Relaxed crystal structures

HfIr2Si2 (P-3m1), relaxed in r2SCAN:
{"group": "P-3m1", "cell": {"a": 4.109, "c": 5.81}, "sites": [["Hf", "1a", 0, 0, 0], ["Ir", "2d", "1/3", "2/3", 0.2647], ["Si", "2d", "1/3", "2/3", 0.6774]]}

TiIr2Si2 (P-3m1), relaxed in r2SCAN:
{"group": "P-3m1", "cell": {"a": 4.184, "c": 5.009}, "sites": [["Ti", "1a", 0, 0, 0], ["Ir", "2d", "1/3", "2/3", 0.1788], ["Si", "2d", "1/3", "2/3", 0.6544]]}

WOs2Si2 (P-3m1), relaxed in r2SCAN:
{"group": "P-3m1", "cell": {"a": 4.187, "c": 5.087}, "sites": [["W", "1a", 0, 0, 0], ["Os", "2d", "1/3", "2/3", 0.1757], ["Si", "2d", "1/3", "2/3", 0.648]]}

Os2Si3 (P-3m1), relaxed in r2SCAN:
{"group": "P-3m1", "cell": {"a": 3.919, "c": 5.403}, "sites": [["Si", "1a", 0, 0, 0], ["Os", "2d", "1/3", "2/3", 0.1767], ["Si", "2d", "1/3", "2/3", 0.6237]]}

Ta2Os2Si (P-3m1), relaxed in r2SCAN:
{"group": "P-3m1", "cell": {"a": 4.254, "c": 5.425}, "sites": [["Si", "1a", 0, 0, 0], ["Os", "2d", "1/3", "2/3", 0.1772], ["Ta", "2d", "1/3", "2/3", 0.6583]]}
